Relaxed point defects in TiTa3C4 (Pm-3m)

Each is one defect in a periodic cell, named by the atoms that it adds and removes. Nearby atoms may have rearranged, and its site needn't be the most stable one. Unless it was free, the lattice is the bulk crystal's, which may come from another functional.

O in place of one C atom (C35OTa27Ti9), relaxed in r2SCAN:
72
Lattice="0 -4.4331 -8.8663 -8.8663 0 4.4331 -4.4331 8.8663 0" pbc="T T T"
C -2.217 -2.219 -6.652
Ta -4.409 2.235 -6.668
C -4.424 4.432 -6.658
C -4.442 -4.432 -6.642
Ta -4.457 -2.235 -6.632
C -4.433 0 -6.65
Ta -2.209 -0.011 -6.622
C -6.649 2.219 -6.647
Ta -6.65 4.433 -6.65
C -8.859 -2.228 -4.433
C -4.443 -2.226 -4.43
Ta -2.211 -2.193 -4.446
Ta -6.65 -2.081 -4.439
Ti -8.866 0 -4.433
C -6.646 0 -4.429
Ti -4.414 0 -4.439
C -2.218 0.001 -4.427
Ta -11.082 2.081 -4.427
C -8.873 2.228 -4.433
Ta -6.645 2.171 -4.444
C -4.436 2.213 -4.429
Ta -2.215 2.191 -4.436
O -11.083 4.433 -4.433
Ti -8.755 4.436 -4.436
C -6.653 4.431 -4.43
Ti -4.483 4.438 -4.431
C -4.438 6.645 -4.432
Ta -8.84 -2.238 -2.236
C -6.649 -2.227 -2.232
C -8.863 0.001 -2.213
Ta -6.653 0.001 -2.165
C -4.429 0.003 -2.212
Ta -2.218 -0.009 -2.226
C -11.082 2.23 -2.228
Ta -8.882 2.235 -2.237
C -6.648 2.216 -2.216
Ta -4.433 2.217 -2.217
C -2.218 2.217 -2.217
C -8.875 4.431 -2.23
Ta -6.649 4.442 -2.207
C -4.437 4.43 -2.221
Ta -8.889 6.633 -2.235
C -6.65 6.65 -2.217
Ta -4.41 6.666 -2.198
Ta -11.08 4.437 -2.084
Ti -8.894 -0.009 -0.008
C -6.647 0.006 0.003
Ti -4.384 -0.005 -0.002
C -2.213 0.003 -0.003
Ti -0.111 -0.003 0.002
C -8.866 2.217 0
Ta -6.651 2.242 0.003
C -4.43 2.22 -0.004
Ta -2.221 2.262 0.011
C -11.085 4.427 -0.003
Ti -8.838 4.442 0.008
C -6.649 4.432 -0.006
Ti -4.452 4.433 0.006
C -2.22 4.433 -0.004
Ta -11.083 6.65 0
Ta -6.656 6.626 0.012
C -8.861 6.654 -0.001
C -4.423 6.659 -0.003
Ta -6.653 -0.004 2.084
C -8.858 0.003 2.23
Ta -8.851 2.198 2.237
C -6.65 2.203 2.228
Ta -11.08 4.433 2.165
C -8.869 4.432 2.213
Ta -6.657 4.444 2.189
C -11.083 6.66 2.232
Ta -8.892 6.671 2.236

One C vacancy (C35Ta27Ti9), relaxed in r2SCAN:
71
Lattice="0 -4.4331 -8.8663 -8.8663 0 4.4331 -4.4331 8.8663 0" pbc="T T T"
C -2.216 -2.211 -6.651
Ta -4.402 2.253 -6.679
C -4.436 4.433 -6.653
Ta -4.464 -2.253 -6.62
C -4.433 0 -6.65
Ta -2.21 0.008 -6.632
C -6.65 2.211 -6.649
C -8.864 4.433 -6.647
Ta -6.65 4.433 -6.65
C -8.868 -2.216 -4.432
C -4.434 -2.219 -4.432
Ta -2.216 -2.203 -4.437
Ta -6.648 -2.116 -4.44
Ti -8.866 0 -4.433
C -6.65 -0.011 -4.427
Ti -4.416 -0.012 -4.44
C -2.214 0 -4.433
Ta -11.084 2.116 -4.427
C -8.865 2.216 -4.434
Ta -6.645 2.181 -4.441
C -4.437 2.21 -4.432
Ta -2.217 2.197 -4.447
Ti -8.763 4.439 -4.431
C -6.657 4.425 -4.432
Ti -4.469 4.441 -4.439
C -4.439 6.646 -4.433
Ta -8.828 -2.254 -2.255
Ta -4.474 -2.244 -2.25
Ta -8.885 2.25 -2.256
C -6.651 -2.222 -2.217
C -8.864 0 -2.212
Ta -6.652 -0.007 -2.181
C -4.428 0.002 -2.21
Ta -2.216 -0.01 -2.226
C -11.079 2.221 -2.22
C -6.649 2.212 -2.21
Ta -4.433 2.217 -2.217
C -2.217 2.221 -2.223
C -8.865 4.433 -2.222
Ta -6.65 4.444 -2.207
C -4.438 4.432 -2.223
C -6.65 6.65 -2.217
Ta -4.392 6.677 -2.183
Ta -11.08 4.431 -2.12
Ti -8.888 -0.007 0.004
C -6.649 0.003 0.014
Ti -4.398 -0.007 0.006
C -2.21 0.008 -0.001
Ti -0.104 -0.005 -0.002
C -8.866 2.217 0
Ta -6.649 2.236 0.014
C -4.429 2.223 -0.001
Ta -2.221 2.252 0.008
C -11.084 4.43 -0.014
Ti -8.845 4.441 -0.004
C -6.652 4.434 0
Ti -4.451 4.446 0.007
Ta -11.083 6.65 0
Ta -6.65 6.636 0.004
C -8.86 6.654 0
C -4.432 6.653 -0.002
Ta -6.653 0.002 2.12
C -8.868 0.001 2.222
C -6.653 2.212 2.22
Ta -11.081 4.44 2.181
C -8.869 4.433 2.212
Ta -6.656 4.425 2.199
C -11.081 6.655 2.217
Ta -8.847 2.183 2.256
Ta -8.905 6.688 2.255
C -11.083 4.445 4.427
